Relaxed structures: AlAs0.1875Sb0.8125/AlSb on In0.25Ga0.75Sb(001)

Each layer is strained to the substrate's lattice, and an alloy is one quasirandom cell.

Bulk AlAs0.1875Sb0.8125, strained in its (001) plane (AlAs0.1875Sb0.8125), relaxed in r2SCAN+rVV10:
{"group": "C2", "cell": {"a": 12.428, "b": 12.428, "c": 11.848, "beta": 90.0}, "sites": [["Al", "4c", 0.1137, 0.1248, 0.8755], ["Al", "4c", 0.1187, 0.119, 0.3674], ["Al", "4c", 0.1193, 0.882, 0.1317], ["Al", "4c", 0.1196, 0.8825, 0.6346], ["Al", "4c", 0.12, 0.3667, 0.1156], ["Al", "4c", 0.1264, 0.3738, 0.6229], ["Al", "4c", 0.1265, 0.6258, 0.8775], ["Al", "4c", 0.1271, 0.6256, 0.3748], ["As", "2a", 0, 0.2449, 0], ["As", "4c", 0.0001, 0.0026, 0.7531], ["Sb", "2a", 0, 0.7545, 0], ["Sb", "2b", 0, 0.2457, 0.5], ["Sb", "2b", 0, 0.7545, 0.5], ["Sb", "4c", 0.0002, 0.4976, 0.2474], ["Sb", "4c", 0.2456, 0.0002, 0.5002], ["Sb", "4c", 0.2465, 0.9995, 0.999], ["Sb", "4c", 0.2481, 0.2501, 0.2483], ["Sb", "4c", 0.2482, 0.2502, 0.7535]]}

A superlattice of the two layers (48 Al, 5 As and 43 Sb atoms), relaxed in r2SCAN:
96
Lattice="8.7879 0 0 0 8.7879 0 0 0 36.1292" pbc="T T T"
Al 8.782 4.393 0.712
Al 0.111 0.004 0.786
Al 4.279 0.03 0.832
Al 4.399 4.365 0.762
As 2.171 0.028 2.233
Sb 6.612 0.024 2.218
Sb 2.173 4.375 2.238
Sb 6.615 4.367 2.283
Al 2.184 6.702 3.603
Al 2.095 2.097 3.698
Al 6.599 6.624 3.728
Al 6.713 2.156 3.818
As 0.049 2.148 5.187
Sb 4.365 2.158 5.166
Sb 0.039 6.62 5.189
Sb 4.351 6.633 5.173
Al 0.029 4.279 6.554
Al 4.373 4.388 6.629
Al 4.28 0.01 6.741
Al 0.104 0.095 6.662
As 2.175 0.019 8.112
Sb 6.604 0.017 8.107
Sb 2.181 4.379 8.127
Sb 6.611 4.376 8.116
Al 2.195 2.086 9.539
Al 2.18 6.706 9.517
Al 6.605 6.615 9.631
Al 6.589 2.173 9.657
Sb 0.04 2.156 11.116
Sb 4.35 2.156 11.117
Sb 0.04 6.635 11.112
Sb 4.352 6.633 11.116
Al 0.036 4.396 12.566
Al 4.358 4.38 12.594
Al 0.107 0.001 12.698
Al 4.28 0.017 12.72
As 2.176 0.022 14.133
Sb 6.604 0.016 14.117
Sb 2.179 4.383 14.137
Sb 6.609 4.372 14.074
Al 2.187 6.705 15.511
Al 2.098 2.096 15.59
Al 6.595 6.583 15.578
Al 6.704 2.196 15.657
As 0.023 2.176 17.043
Sb 4.383 2.179 17.043
Sb 0.017 6.605 17.065
Sb 4.373 6.609 17.059
Al 8.787 0.111 18.492
Al 0.028 4.278 18.458
Al 4.398 0.011 18.59
Al 4.367 4.384 18.55
Sb 6.616 4.37 20.013
Sb 2.172 0.023 20.065
Sb 6.619 0.024 20.067
Sb 2.172 4.368 20.065
Al 2.195 2.195 21.617
Al 6.594 2.209 21.599
Al 2.169 6.59 21.568
Al 6.621 6.579 21.552
Sb 4.398 2.2 23.129
Sb 8.784 2.201 23.138
Sb 4.398 6.588 23.072
Sb 8.785 6.587 23.126
Al 4.395 4.407 24.64
Al 4.397 8.775 24.636
Al 0 4.397 24.661
Al 8.786 8.785 24.656
Sb 2.202 4.398 26.181
Sb 6.587 4.398 26.18
Sb 2.202 8.784 26.18
Sb 6.587 8.784 26.18
Al 2.2 2.2 27.712
Al 6.589 2.197 27.707
Al 2.198 6.589 27.717
Al 6.59 6.591 27.713
Sb 4.398 2.201 29.244
Sb 8.785 2.201 29.246
Sb 4.398 6.587 29.244
Sb 8.784 6.587 29.245
Al 4.394 0 30.765
Al 4.407 4.395 30.782
Al 8.775 4.397 30.789
Al 0.001 8.785 30.772
Sb 2.202 4.4 32.294
Sb 6.586 4.399 32.35
Sb 2.202 8.783 32.296
Sb 6.586 8.783 32.296
Al 2.198 2.201 33.811
Al 6.588 2.169 33.85
Al 2.211 6.588 33.834
Al 6.578 6.62 33.871
Sb 0.018 2.177 35.35
Sb 4.374 2.177 35.362
Sb 0.019 6.613 35.359
Sb 4.376 6.61 35.419
